Relaxed point defects in NbNCl2 (C2/m)

Each is one defect in a periodic cell, named by the atoms that it adds and removes. Nearby atoms may have rearranged, and its site needn't be the most stable one. Unless it was free, the lattice is the bulk crystal's, which may come from another functional.

One Cl vacancy (Cl23N12Nb12, charge +1), loosely relaxed in r2SCAN+rVV10:
47
Lattice="2.449 5.9938 7.3243 -2.449 5.9938 -7.3243 -11.4647 0 0.0125" pbc="T T T"
N -6.266 5.993 -7.158
Nb -11.818 5.993 -6.703
Cl -5.601 4.08 -4.501
Cl -5.602 7.912 -4.505
Cl -11.554 5.996 -4.423
Cl -2.524 3.979 -2.831
Cl -8.243 5.996 -2.84
Cl -2.522 8.012 -2.824
Cl -5.234 2.088 -1.539
Cl -10.954 3.952 -1.524
Cl -5.21 5.995 -1.527
Cl -10.953 8.038 -1.52
Cl -5.233 9.892 -1.534
Nb -7.602 2.046 -0.609
Nb -1.899 3.978 -0.618
Nb -7.646 5.993 -0.626
Nb -1.897 8.003 -0.615
Nb -7.601 9.94 -0.605
N -2.031 1.926 -0.292
N -1.997 5.994 -0.289
N -2.029 10.063 -0.286
N -7.741 4.002 -0.245
N -7.74 7.982 -0.241
N -9.445 5.993 0.218
N -9.389 1.992 0.271
N -3.655 3.979 0.276
N -3.652 8.007 0.282
N -9.389 9.993 0.275
Nb -3.806 1.99 0.628
Nb -9.54 3.999 0.618
Nb -3.797 5.999 0.588
Nb -9.539 7.986 0.621
Nb -3.804 10.008 0.631
Cl -0.486 3.945 1.515
Cl -6.21 5.99 1.504
Cl -0.485 8.042 1.518
Cl -6.192 2.053 1.558
Cl -6.19 9.932 1.559
Cl -8.949 4.046 2.838
Cl -3.249 5.989 2.813
Cl -8.949 7.936 2.841
Cl -0.279 5.99 4.284
Cl -5.805 4.03 4.525
Cl -5.806 7.952 4.521
Cl -8.668 5.993 6.116
Nb 0.296 5.991 6.452
N -5.203 5.992 7.143

One Cl vacancy (Cl23N12Nb12, charge -1), loosely relaxed in r2SCAN+rVV10:
47
Lattice="2.449 5.9938 7.3243 -2.449 5.9938 -7.3243 -11.4647 0 0.0125" pbc="T T T"
N -6.189 5.996 -7.191
Nb -11.958 5.995 -6.792
Cl -2.952 5.995 -5.889
Cl -5.669 4.08 -4.563
Cl -11.398 5.995 -4.554
Cl -5.669 7.911 -4.562
Cl -2.521 4.076 -2.818
Cl -2.521 7.915 -2.818
Cl -5.228 2.024 -1.594
Cl -5.228 9.966 -1.595
Cl -10.959 4.132 -1.518
Cl -10.96 7.859 -1.518
Cl -5.437 5.995 -1.361
Nb -7.715 2.004 -0.693
Nb -7.715 9.986 -0.693
Nb -1.89 3.968 -0.602
Nb -1.89 8.023 -0.603
N -2.025 1.995 -0.302
N -2.025 9.996 -0.303
N -7.626 3.977 -0.188
N -1.981 5.996 -0.18
N -7.627 8.012 -0.189
N -9.521 1.979 0.112
Nb -7.544 5.994 0.102
N -9.521 10.011 0.111
N -3.711 4.002 0.227
N -3.711 7.989 0.226
N -9.511 5.995 0.447
Nb -3.847 1.983 0.538
Nb -3.847 10.008 0.538
Nb -9.475 3.972 0.634
Nb -3.721 5.996 0.607
Nb -9.475 8.017 0.634
Cl -6.206 1.962 1.488
Cl -0.502 3.902 1.513
Cl -0.502 8.09 1.512
Cl -6.206 10.028 1.487
Cl -6.269 5.994 2.034
Cl -3.157 5.995 2.838
Cl -8.981 3.786 2.882
Cl -8.981 8.205 2.881
Cl -5.818 3.825 4.412
Cl -0.075 5.995 4.422
Cl -5.818 8.165 4.412
Cl -8.555 5.995 5.694
Nb 0.535 5.996 6.641
N -5.218 5.995 7.039

One N vacancy (Cl24N11Nb12, charge +3), loosely relaxed in r2SCAN+rVV10:
47
Lattice="2.449 5.9938 7.3243 -2.449 5.9938 -7.3243 -11.4647 0 0.0125" pbc="T T T"
Nb -11.941 5.997 -6.625
Cl -2.896 5.984 -5.917
Cl -5.662 4.292 -4.553
Cl -5.66 7.701 -4.56
Cl -11.323 5.997 -4.444
Cl -2.571 3.853 -2.771
Cl -8.279 5.997 -2.811
Cl -2.568 8.143 -2.775
Cl -11.012 3.911 -1.521
Cl -11.016 8.083 -1.518
Cl -5.194 1.8 -1.445
Cl -5.205 5.997 -1.443
Cl -5.191 10.216 -1.436
Nb -7.672 1.996 -0.614
Nb -1.838 4.079 -0.635
Nb -7.692 5.996 -0.621
Nb -1.845 7.965 -0.632
Nb -7.673 9.996 -0.613
N -2.092 6.008 -0.434
N -2.353 1.676 -0.331
N -2.345 10.275 -0.327
N -7.751 4.003 -0.206
N -7.75 7.989 -0.205
N -9.439 1.992 0.268
N -9.475 5.996 0.253
N -9.44 10 0.266
N -3.56 4.013 0.447
N -3.574 7.982 0.452
Nb -3.935 2.178 0.649
Nb -9.522 3.994 0.655
Nb -3.913 5.995 0.717
Nb -9.523 7.998 0.656
Nb -3.944 9.812 0.659
Cl -0.551 3.848 1.482
Cl -0.55 8.142 1.486
Cl -6.238 1.923 1.561
Cl -6.19 5.992 1.587
Cl -6.246 10.064 1.567
Cl -8.939 3.985 2.855
Cl -3.17 5.997 2.856
Cl -8.944 8.006 2.857
Cl 0.008 5.972 4.335
Cl -5.753 3.933 4.491
Cl -5.758 8.055 4.491
Cl -8.371 6.003 5.627
Nb 0.881 5.985 6.44
N -5.307 5.996 7.067

One N vacancy (Cl24N11Nb12, charge +1), loosely relaxed in r2SCAN+rVV10:
47
Lattice="2.449 5.9938 7.3243 -2.449 5.9938 -7.3243 -11.4647 0 0.0125" pbc="T T T"
Nb -11.94 5.992 -6.652
Cl -2.869 5.91 -5.916
Cl -5.711 4.528 -4.711
Cl -11.328 5.934 -4.458
Cl -5.691 7.958 -4.41
Cl -2.63 8.021 -2.753
Cl -2.567 3.772 -2.7
Cl -8.196 5.925 -2.741
Cl -10.974 3.904 -1.471
Cl -5.176 5.966 -1.463
Cl -11.024 8.013 -1.509
Cl -5.209 10.336 -1.53
Cl -5.218 1.818 -1.409
Nb -7.649 1.988 -0.587
Nb -1.984 8.017 -0.551
Nb -7.697 9.985 -0.639
Nb -1.878 4.084 -0.536
Nb -7.591 5.984 -0.531
N -1.877 5.99 -0.453
N -2.255 10.202 -0.45
N -2.452 1.475 -0.205
N -7.764 7.99 -0.238
N -7.719 3.979 -0.135
N -9.461 10.002 0.188
N -9.427 1.979 0.284
N -9.44 5.98 0.273
N -3.71 3.997 0.427
N -3.832 8.043 0.446
Nb -3.965 9.887 0.518
Nb -3.679 6.029 0.649
Nb -9.569 7.975 0.57
Nb -3.959 2.178 0.737
Nb -9.516 3.989 0.651
Cl -0.553 3.72 1.522
Cl -0.57 8.214 1.498
Cl -6.29 10.026 1.507
Cl -6.269 1.85 1.623
Cl -6.143 6.019 1.565
Cl -3.029 6.022 2.83
Cl -8.992 8.049 2.791
Cl -8.978 3.974 2.877
Cl 0.043 6.035 4.299
Cl -5.782 3.955 4.458
Cl -5.739 8.097 4.513
Cl -8.324 6.095 5.621
Nb 0.896 5.937 6.429
N -5.298 5.99 7.062

One N vacancy (Cl24N11Nb12, charge -1), relaxed in r2SCAN+rVV10:
47
Lattice="2.449 5.9938 7.3243 -2.449 5.9938 -7.3243 -11.4647 0 0.0125" pbc="T T T"
Nb -11.934 5.997 -6.698
Cl -2.958 5.994 -5.919
Cl -5.626 4.306 -4.579
Cl -5.623 7.678 -4.583
Cl -11.394 5.996 -4.461
Cl -2.576 4.002 -2.785
Cl -2.576 7.994 -2.786
Cl -8.226 5.996 -2.731
Cl -5.192 1.776 -1.483
Cl -11.009 4.065 -1.501
Cl -11.01 7.93 -1.502
Cl -5.194 10.215 -1.481
Cl -5.203 5.992 -1.417
Nb -7.73 2.005 -0.616
Nb -1.903 3.891 -0.574
Nb -1.904 8.099 -0.575
Nb -7.732 9.989 -0.618
N -2.169 1.908 -0.457
Nb -7.682 5.997 -0.477
N -2.178 10.085 -0.45
N -2.132 5.999 -0.329
N -7.639 3.97 -0.186
N -7.64 8.024 -0.187
N -9.54 1.988 0.207
N -9.541 10.006 0.206
N -9.534 5.997 0.337
N -3.66 3.935 0.467
N -3.663 8.052 0.464
Nb -3.893 2.044 0.587
Nb -9.479 3.996 0.627
Nb -3.756 5.991 0.627
Nb -9.48 7.998 0.626
Nb -3.897 9.939 0.591
Cl -6.198 1.892 1.546
Cl -0.527 3.862 1.502
Cl -0.528 8.132 1.501
Cl -6.202 10.102 1.548
Cl -6.227 5.999 1.628
Cl -8.959 3.919 2.873
Cl -3.119 5.997 2.858
Cl -8.961 8.076 2.872
Cl -0.06 5.993 4.378
Cl -5.762 3.928 4.455
Cl -5.762 8.067 4.457
Cl -8.461 5.999 5.696
Nb 0.701 5.996 6.539
N -5.244 5.997 7.092

One N vacancy (Cl24N11Nb12, charge +4, atomic moments summing to 0.7 μB), loosely relaxed in r2SCAN+rVV10:
47
Lattice="2.449 5.9938 7.3243 -2.449 5.9938 -7.3243 -11.4647 0 0.0125" pbc="T T T"
Nb -11.927 5.997 -6.673
Cl -2.978 6.079 -5.978
Cl -5.584 4.35 -4.624
Cl -11.431 5.979 -4.457
Cl -5.622 7.849 -4.458
Cl -2.55 8.067 -2.858
Cl -8.247 6.002 -2.841
Cl -2.587 3.764 -2.716
Cl -10.968 3.991 -1.565
Cl -10.996 8.063 -1.577
Cl -5.158 1.914 -1.373
Cl -5.192 5.952 -1.437
Cl -5.157 10.298 -1.409
Nb -1.766 4.282 -0.665
Nb -7.662 6.013 -0.652
Nb -1.794 8.087 -0.726
Nb -7.679 2.023 -0.616
Nb -7.651 9.989 -0.615
N -2.114 6.087 -0.437
N -2.281 10.07 -0.423
N -7.739 4.018 -0.219
N -7.722 7.998 -0.226
N -2.751 1.133 -0.091
N -9.435 2.011 0.243
N -9.457 6.017 0.223
N -9.429 10.002 0.231
N -3.452 3.994 0.433
N -3.58 7.958 0.462
Nb -9.526 4.026 0.625
Nb -9.511 7.996 0.651
Nb -3.959 9.759 0.672
Nb -4.075 2.241 0.829
Nb -3.919 5.972 0.751
Cl -0.548 3.766 1.422
Cl -0.512 8.135 1.444
Cl -6.182 5.968 1.595
Cl -6.222 9.989 1.586
Cl -6.306 1.993 1.669
Cl -8.99 4.053 2.84
Cl -8.921 7.999 2.841
Cl -3.155 5.977 2.877
Cl -0.031 6.098 4.378
Cl -5.723 3.974 4.49
Cl -5.723 8.031 4.487
Cl -8.368 6.037 5.636
Nb 0.872 5.799 6.429
N -5.275 6.01 7.11

One N vacancy (Cl24N11Nb12, charge +2, atomic moments summing to 0.9 μB), loosely relaxed in r2SCAN+rVV10:
47
Lattice="2.449 5.9938 7.3243 -2.449 5.9938 -7.3243 -11.4647 0 0.0125" pbc="T T T"
Nb -11.939 5.992 -6.643
Cl -2.882 5.891 -5.921
Cl -5.709 4.486 -4.69
Cl -11.324 5.94 -4.455
Cl -5.674 7.928 -4.439
Cl -8.215 5.928 -2.764
Cl -2.586 8.027 -2.781
Cl -2.545 3.805 -2.717
Cl -10.979 3.913 -1.482
Cl -11.032 8.013 -1.519
Cl -5.206 10.335 -1.506
Cl -5.209 1.84 -1.417
Cl -5.18 5.968 -1.443
Nb -7.651 1.986 -0.594
Nb -1.842 4.116 -0.569
Nb -7.615 5.982 -0.564
Nb -1.932 8.062 -0.599
Nb -7.705 9.984 -0.647
N -1.978 6.014 -0.388
N -2.297 10.193 -0.427
N -2.435 1.503 -0.223
N -7.761 7.986 -0.24
N -7.719 3.982 -0.148
N -9.462 9.996 0.198
N -9.426 1.979 0.29
N -9.444 5.98 0.268
N -3.639 4.003 0.4
N -3.752 8.028 0.399
Nb -9.551 7.976 0.594
Nb -3.99 9.867 0.554
Nb -3.949 2.177 0.722
Nb -9.506 3.988 0.665
Nb -3.761 6.016 0.712
Cl -0.551 3.748 1.509
Cl -0.568 8.203 1.485
Cl -6.289 10.011 1.519
Cl -6.246 1.845 1.61
Cl -6.151 6.014 1.585
Cl -8.977 8.035 2.807
Cl -8.959 3.983 2.882
Cl -3.085 6.028 2.871
Cl 0.032 6.011 4.316
Cl -5.783 3.946 4.453
Cl -5.749 8.088 4.512
Cl -8.348 6.092 5.622
Nb 0.89 5.939 6.433
N -5.303 5.987 7.06

One Nb vacancy (Cl24N12Nb11, charge -5), loosely relaxed in r2SCAN+rVV10:
47
Lattice="2.449 5.9938 7.3243 -2.449 5.9938 -7.3243 -11.4647 0 0.0125" pbc="T T T"
N -6.164 5.993 -7.103
Nb -11.869 5.994 -6.748
Cl -2.991 5.994 -5.786
Cl -5.663 4.022 -4.52
Cl -11.358 5.994 -4.479
Cl -5.664 7.966 -4.522
Cl -8.258 5.992 -3.023
Cl -2.552 4.02 -2.79
Cl -2.551 7.967 -2.787
Cl -5.191 1.981 -1.566
Cl -5.189 10.003 -1.566
Cl -11.023 3.989 -1.534
Cl -5.155 5.995 -1.503
Cl -11.022 8 -1.532
Nb -7.708 2.13 -0.59
Nb -1.89 4.046 -0.552
Nb -7.707 9.861 -0.591
Nb -1.888 7.941 -0.549
N -2.013 1.996 -0.238
N -7.744 3.984 -0.174
N -1.991 5.993 -0.193
N -7.741 8.005 -0.174
N -2.012 9.99 -0.235
N -9.484 2.003 0.224
N -3.717 3.995 0.246
N -3.715 7.991 0.249
N -9.484 9.982 0.225
N -9.768 5.995 0.37
Nb -3.823 2.01 0.575
Nb -9.467 4.148 0.594
Nb -4.004 5.993 0.563
Nb -9.461 7.844 0.596
Nb -3.823 9.975 0.578
Cl -6.188 1.984 1.513
Cl -6.186 10.005 1.514
Cl -0.548 3.895 1.57
Cl -0.548 8.089 1.572
Cl -6.066 5.992 1.688
Cl -3.052 5.991 2.761
Cl -8.925 3.976 2.882
Cl -8.921 8.011 2.883
Cl -5.798 3.96 4.468
Cl -0.071 5.991 4.497
Cl -5.798 8.028 4.467
Cl -8.545 5.993 5.786
Nb 0.538 5.992 6.746
N -5.28 5.992 7.093

One Nb vacancy (Cl24N12Nb11, charge -4, atomic moments summing to 0.7 μB), loosely relaxed in r2SCAN+rVV10:
47
Lattice="2.449 5.9938 7.3243 -2.449 5.9938 -7.3243 -11.4647 0 0.0125" pbc="T T T"
N -6.156 5.993 -7.091
Nb -11.862 5.994 -6.727
Cl -2.957 5.994 -5.778
Cl -5.665 4.014 -4.514
Cl -11.282 5.994 -4.463
Cl -5.665 7.973 -4.515
Cl -2.545 4.015 -2.794
Cl -8.265 5.992 -2.764
Cl -2.545 7.972 -2.794
Cl -5.197 1.979 -1.551
Cl -5.197 10.006 -1.551
Cl -11.024 3.956 -1.537
Cl -5.133 5.994 -1.532
Cl -11.023 8.031 -1.536
Nb -7.709 2.12 -0.606
Nb -1.894 4.051 -0.559
Nb -1.894 7.935 -0.559
Nb -7.709 9.869 -0.605
N -2.009 1.995 -0.231
N -7.79 4.011 -0.248
N -1.993 5.993 -0.208
N -7.789 7.977 -0.245
N -2.009 9.992 -0.23
N -9.474 1.999 0.231
N -3.716 3.995 0.24
N -3.716 7.991 0.241
N -9.474 9.988 0.231
N -9.789 5.994 0.369
Nb -3.806 2.009 0.572
Nb -9.485 4.135 0.592
Nb -4.002 5.993 0.565
Nb -9.484 7.854 0.593
Nb -3.806 9.977 0.573
Cl -6.209 2.017 1.514
Cl -6.209 9.972 1.515
Cl -0.552 3.91 1.567
Cl -6.084 5.992 1.646
Cl -0.552 8.076 1.567
Cl -3.07 5.992 2.754
Cl -8.908 3.973 2.863
Cl -8.908 8.015 2.864
Cl -5.8 3.976 4.461
Cl -0.06 5.992 4.507
Cl -5.801 8.009 4.46
Cl -8.533 5.994 5.801
Nb 0.55 5.993 6.745
N -5.28 5.994 7.071

One interstitial Cl atom (Cl25N12Nb12, charge +1), loosely relaxed in r2SCAN+rVV10:
49
Lattice="2.449 5.9938 7.3243 -2.449 5.9938 -7.3243 -11.4647 0 0.0125" pbc="T T T"
N -6.274 5.995 -6.967
Nb -11.735 5.993 -6.786
Cl -3.799 5.995 -5.16
Cl -1.766 5.996 -4.697
Cl -10.824 5.995 -4.552
Cl -5.848 3.73 -4.438
Cl -5.847 8.261 -4.439
Cl -8.158 5.994 -2.975
Cl -2.588 3.68 -2.783
Cl -2.588 8.312 -2.783
Cl -5.22 1.968 -1.567
Cl -11.004 3.92 -1.58
Cl -5.208 5.995 -1.64
Cl -11.005 8.069 -1.579
Cl -5.219 10.023 -1.567
Nb -7.602 2.044 -0.746
Nb -7.637 5.994 -0.746
Nb -7.603 9.943 -0.745
Nb -1.939 3.963 -0.599
Nb -1.94 8.028 -0.598
N -7.743 4.005 -0.38
N -7.743 7.983 -0.379
N -2.048 5.995 -0.335
N -2.066 1.981 -0.125
N -2.068 10.01 -0.124
N -9.444 5.994 0.087
N -9.355 1.988 0.204
N -3.75 4.002 0.195
N -3.751 7.989 0.195
N -9.355 9.999 0.206
Nb -9.534 4.003 0.51
Nb -3.841 5.995 0.538
Nb -9.534 7.983 0.511
Nb -3.9 2.049 0.658
Nb -3.9 9.94 0.659
Cl -6.254 5.994 1.414
Cl -6.281 2.131 1.481
Cl -0.465 4.025 1.485
Cl -0.466 7.966 1.485
Cl -6.282 9.858 1.481
Cl -8.93 4.074 2.724
Cl -8.93 7.913 2.725
Cl -3.237 5.996 2.753
Cl -5.864 4.068 4.415
Cl -5.864 7.919 4.414
Cl -0.153 5.995 4.564
Cl -8.634 5.994 6.128
Nb 0.364 5.996 6.78
N -5.144 5.994 6.98

One interstitial Cl atom (Cl25N12Nb12, charge -1), loosely relaxed in r2SCAN+rVV10:
49
Lattice="2.449 5.9938 7.3243 -2.449 5.9938 -7.3243 -11.4647 0 0.0125" pbc="T T T"
N -6.13 5.98 -7.041
Nb -11.896 5.897 -6.591
Cl -2.919 6.114 -5.739
Cl -11.255 6.764 -4.496
Cl -5.638 7.998 -4.508
Cl -5.663 3.992 -4.423
Cl -8.255 6.104 -2.86
Cl -2.732 3.993 -2.771
Cl -2.48 8.082 -2.761
Cl -11.023 3.993 -1.603
Cl -5.202 1.916 -1.543
Cl -5.203 6.072 -1.542
Cl -5.125 9.988 -1.529
Cl -10.946 7.959 -1.433
Nb -7.602 9.985 -0.721
Nb -7.68 1.975 -0.623
Nb -1.96 3.995 -0.62
Nb -7.681 6.012 -0.623
Nb -1.868 8 -0.543
N -7.787 3.995 -0.403
N -2.022 2.001 -0.249
N -2.022 5.988 -0.249
N -7.703 8.019 -0.171
N -9.414 9.988 -0.127
N -1.948 9.988 -0.124
N -9.421 1.966 0.204
N -3.731 3.994 0.244
N -9.423 6.021 0.202
N -3.682 8.001 0.282
Nb -9.567 3.995 0.493
Nb -3.815 1.986 0.599
Nb -3.816 6.003 0.6
Nb -9.453 8.09 0.731
Nb -3.78 9.989 0.673
Cl -6.203 2.126 1.487
Cl -0.49 3.995 1.486
Cl -6.203 5.868 1.488
Cl -6.177 9.989 1.53
Cl -0.472 7.87 1.584
Cl -9.515 9.989 2.451
Cl -8.964 3.994 2.704
Cl -3.188 5.984 2.817
Cl -8.82 7.218 2.827
Cl -5.655 3.992 4.351
Cl -5.805 7.882 4.464
Cl -0.032 5.9 4.566
Cl -8.497 6.023 5.891
Nb 0.584 5.982 6.782
N -5.253 5.964 7.152

One interstitial Cl atom (Cl25N12Nb12, charge +2, atomic moments summing to 0.8 μB), loosely relaxed in r2SCAN+rVV10:
49
Lattice="2.449 5.9938 7.3243 -2.449 5.9938 -7.3243 -11.4647 0 0.0125" pbc="T T T"
N -6.255 5.994 -6.935
Nb -11.726 5.994 -6.739
Cl -3.809 5.997 -5.154
Cl -1.792 5.995 -4.667
Cl -10.836 5.994 -4.516
Cl -5.856 3.73 -4.447
Cl -5.857 8.262 -4.447
Cl -8.144 5.994 -2.992
Cl -2.564 3.626 -2.785
Cl -2.564 8.367 -2.785
Cl -5.21 1.975 -1.556
Cl -10.995 3.894 -1.579
Cl -5.189 5.998 -1.639
Cl -10.995 8.095 -1.579
Cl -5.21 10.015 -1.556
Nb -7.652 5.994 -0.766
Nb -7.604 2.035 -0.74
Nb -7.605 9.954 -0.74
Nb -1.913 3.976 -0.62
Nb -1.914 8.01 -0.62
N -7.749 4.007 -0.392
N -2.073 5.994 -0.431
N -7.749 7.982 -0.392
N -2.089 1.968 -0.141
N -2.089 10.02 -0.14
N -9.452 5.994 0.076
N -9.346 1.984 0.226
N -3.707 4 0.227
N -3.707 7.989 0.228
N -9.346 10.004 0.227
Nb -9.526 4.005 0.508
Nb -3.872 5.993 0.525
Nb -9.526 7.983 0.508
Nb -3.93 2.038 0.659
Nb -3.93 9.949 0.658
Cl -6.244 5.994 1.396
Cl -6.286 2.149 1.488
Cl -0.498 4.013 1.462
Cl -0.499 7.981 1.462
Cl -6.285 9.839 1.488
Cl -8.947 4.102 2.719
Cl -3.234 5.996 2.721
Cl -8.948 7.885 2.719
Cl -5.859 4.095 4.422
Cl -5.858 7.894 4.421
Cl -0.148 5.994 4.576
Cl -8.634 5.994 6.166
Nb 0.392 5.994 6.775
N -5.142 5.995 7.002

One interstitial N atom (Cl24N13Nb12, charge +1), loosely relaxed in r2SCAN+rVV10:
49
Lattice="2.449 5.9938 7.3243 -2.449 5.9938 -7.3243 -11.4647 0 0.0125" pbc="T T T"
N -6.479 6.146 -6.666
Nb -11.87 5.93 -6.48
N -7.272 5.725 -5.856
Cl -2.904 6.12 -5.772
Cl -5.501 3.778 -4.479
Cl -5.664 8.352 -4.392
Cl -11.316 5.924 -4.283
Cl -2.5 3.846 -2.898
Cl -8.253 5.879 -2.945
Cl -2.537 8.216 -2.93
Cl -5.277 6.07 -1.651
Cl -11.01 3.757 -1.585
Cl -10.975 8.144 -1.636
Cl -5.253 1.915 -1.409
Cl -5.22 10.222 -1.431
Nb -1.925 3.936 -0.689
Nb -7.731 5.931 -0.725
Nb -1.911 8.009 -0.737
Nb -7.654 1.925 -0.526
N -2.059 6.048 -0.498
Nb -7.624 9.941 -0.5
N -7.87 7.928 -0.386
N -7.841 3.945 -0.318
N -2.084 10.188 -0.331
N -2.253 1.942 -0.199
N -7.64 11.946 0.013
N -3.73 4.104 0.125
N -9.556 5.937 0.093
N -3.679 8.052 0.148
N -9.451 1.914 0.327
N -9.427 9.985 0.333
Nb -3.848 6.127 0.458
Nb -9.617 7.907 0.51
Nb -9.601 3.938 0.553
Nb -3.848 9.995 0.706
Nb -3.938 2.324 0.762
Cl -0.577 4.083 1.431
Cl -6.254 5.93 1.377
Cl -0.556 8.045 1.4
Cl -6.263 9.358 1.534
Cl -6.315 2.315 1.643
Cl -3.235 6.073 2.672
Cl -9.015 7.776 2.73
Cl -9.026 4.111 2.771
Cl -0.123 6.152 4.539
Cl -5.764 4.134 4.603
Cl -5.794 7.774 4.583
Cl -8.456 5.942 5.758
Nb 0.849 5.987 6.61

One interstitial N atom (Cl24N13Nb12, charge +3), loosely relaxed in r2SCAN+rVV10:
49
Lattice="2.449 5.9938 7.3243 -2.449 5.9938 -7.3243 -11.4647 0 0.0125" pbc="T T T"
N -6.109 5.969 -6.989
Nb -12.054 6.305 -6.65
Cl -2.918 6.14 -5.71
N -11.781 4.129 -4.625
Cl -11.364 6.763 -4.476
Cl -5.641 8.123 -4.546
Cl -5.59 3.985 -4.326
Cl -2.657 3.973 -2.925
Cl -8.222 6.274 -2.947
Cl -2.465 8.144 -2.756
Cl -11.002 3.977 -1.652
Cl -5.215 1.734 -1.636
Cl -5.224 6.244 -1.64
Cl -5.062 9.997 -1.609
Cl -10.898 8.286 -1.365
Nb -7.504 2.119 -0.824
Nb -7.522 5.97 -0.817
Nb -7.257 9.966 -0.779
N -7.718 4.022 -0.663
Nb -2.003 3.988 -0.744
Nb -1.889 8.006 -0.552
N -2.03 1.998 -0.305
N -2.032 5.98 -0.313
N -8.002 8.234 -0.218
N -8.021 11.658 -0.191
N -1.934 9.983 -0.067
N -9.321 2.067 0.068
N -3.77 3.99 0.109
N -9.355 5.922 0.076
N -3.664 8.002 0.328
Nb -9.675 3.991 0.457
Nb -3.789 1.99 0.585
Nb -3.793 5.987 0.585
Nb -9.62 7.674 0.685
Nb -3.699 9.983 0.809
Cl -6.264 2.038 1.36
Cl -0.428 3.988 1.42
Cl -6.261 5.949 1.363
Cl -6.138 9.953 1.519
Cl -0.482 7.824 1.621
N -9.697 9.947 1.653
Cl -8.885 3.994 2.58
Cl -3.194 5.85 2.777
Cl -8.906 7.28 2.851
Cl -5.766 7.727 4.386
Cl -5.732 3.969 4.462
Cl -0.004 5.837 4.571
Cl -8.441 5.726 5.949
Nb 0.568 5.964 6.777

One interstitial N atom (Cl24N13Nb12, charge -1), loosely relaxed in r2SCAN+rVV10:
49
Lattice="2.449 5.9938 7.3243 -2.449 5.9938 -7.3243 -11.4647 0 0.0125" pbc="T T T"
N -7.294 6.001 -6.805
Nb -11.98 5.99 -6.578
Cl -2.928 5.993 -5.762
Cl -5.618 4.168 -4.516
Cl -5.617 7.824 -4.507
Cl -11.39 5.985 -4.363
Cl -2.553 4.043 -2.793
Cl -8.24 5.986 -2.8
Cl -2.553 7.947 -2.797
Cl -5.273 2.169 -1.526
Cl -10.979 3.979 -1.493
Cl -5.25 5.997 -1.456
Cl -10.98 7.997 -1.498
Cl -5.273 9.832 -1.533
Nb -1.939 3.957 -0.569
Nb -7.683 5.99 -0.56
Nb -1.938 8.04 -0.574
Nb -7.632 1.99 -0.476
Nb -7.638 9.992 -0.483
N -1.963 2.021 -0.237
N -7.817 4.004 -0.218
N -2.034 5.997 -0.172
N -7.819 7.981 -0.223
N -1.961 9.973 -0.249
N -9.454 1.983 0.327
N -9.501 5.992 0.277
N -3.711 8.023 0.345
N -9.459 10.002 0.317
N -3.71 3.972 0.351
Nb -3.835 1.962 0.629
Nb -9.589 7.981 0.649
Nb -3.839 10.029 0.621
Nb -9.589 3.997 0.654
Nb -3.774 5.998 0.671
Cl -6.267 2.333 1.63
Cl -0.501 3.998 1.587
Cl -6.274 5.994 1.557
Cl -0.502 8.003 1.582
Cl -6.265 9.654 1.622
Cl -8.95 4.028 2.865
Cl -3.217 6.004 2.909
Cl -8.948 7.962 2.859
Cl 0.026 6.003 4.387
Cl -5.802 4.08 4.614
Cl -5.8 7.907 4.622
Cl -8.471 5.998 5.841
Nb 0.609 5.998 6.645
N -1.253 5.997 7.189
N -5.26 5.991 7.266

One interstitial N atom (Cl24N13Nb12, charge -3), loosely relaxed in r2SCAN+rVV10:
49
Lattice="2.449 5.9938 7.3243 -2.449 5.9938 -7.3243 -11.4647 0 0.0125" pbc="T T T"
Nb -11.959 6.005 -6.641
Cl -2.845 5.989 -5.801
N -6.984 5.991 -5.705
Cl -5.503 3.833 -4.501
Cl -5.489 8.141 -4.498
Cl -11.351 5.995 -4.417
Cl -8.263 5.991 -2.816
Cl -2.582 3.964 -2.707
Cl -2.586 8.019 -2.711
Cl -5.331 2.117 -1.499
Cl -10.993 3.977 -1.479
Cl -5.287 5.983 -1.467
Cl -10.995 8.021 -1.488
Cl -5.329 9.877 -1.504
Nb -7.64 2.009 -0.559
Nb -7.687 6.001 -0.589
Nb -7.646 9.996 -0.563
Nb -2.073 3.854 -0.412
Nb -2.084 8.107 -0.415
N -7.823 4.009 -0.264
N -7.828 7.989 -0.278
N -2.024 1.902 -0.156
N -2.1 5.994 -0.182
N -2.029 10.08 -0.151
N -9.452 1.983 0.275
N -9.496 5.998 0.274
N -9.454 10.016 0.263
N -3.761 3.939 0.418
N -3.768 8.039 0.408
Nb -9.61 3.998 0.591
Nb -9.616 8.005 0.58
Nb -3.959 1.574 0.677
Nb -3.801 5.985 0.666
Nb -3.964 10.41 0.667
Cl -6.303 2.3 1.562
Cl -0.476 3.999 1.597
Cl -6.349 6.003 1.561
Cl -0.48 7.988 1.593
Cl -6.313 9.691 1.556
Cl -8.917 3.925 2.799
Cl -8.93 8.072 2.792
Cl -3.239 5.996 2.934
Cl 0.354 5.973 4.197
Cl -5.821 4.033 4.536
Cl -5.825 7.982 4.545
Cl -8.304 6.015 5.758
Nb 0.663 5.977 6.525
N -1.209 6.002 6.672
N -5.23 6.001 7.185
